Relaxed crystal structures

CsKTe (F-43m), relaxed in r2SCAN:
{"group": "F-43m", "cell": {"a": 8.636}, "sites": [["Te", "4a", 0, 0, 0], ["K", "4c", 0.25, 0.25, 0.25], ["Cs", "4d", 0.75, 0.75, 0.75]]}

KSrP (F-43m), relaxed in r2SCAN:
{"group": "F-43m", "cell": {"a": 7.407}, "sites": [["P", "4a", 0, 0, 0], ["K", "4c", 0.25, 0.25, 0.25], ["Sr", "4d", 0.75, 0.75, 0.75]]}

KAuTe (Cmcm), relaxed in r2SCAN:
{"group": "Cmcm", "cell": {"a": 6.941, "b": 8.371, "c": 7.339}, "sites": [["Au", "4a", 0, 0, 0], ["Te", "4c", 0, 0.2197, 0.25], ["K", "4c", 0, 0.6528, 0.25]]}

KAuTe (Cmme), relaxed in r2SCAN:
{"group": "Cmme", "cell": {"a": 6.988, "b": 7.424, "c": 8.06}, "sites": [["Au", "4c", 0, 0, 0], ["Te", "4g", 0, 0.25, 0.2298], ["K", "4g", 0, 0.25, 0.6749]]}

KAuTe (Ibam), relaxed in r2SCAN:
{"group": "Ibam", "cell": {"a": 14.127, "b": 8.137, "c": 7.334}, "sites": [["Au", "8f", 0.1065, 0, 0.25], ["Te", "8j", 0.111, 0.2296, 0], ["K", "8j", 0.1451, 0.6641, 0]]}
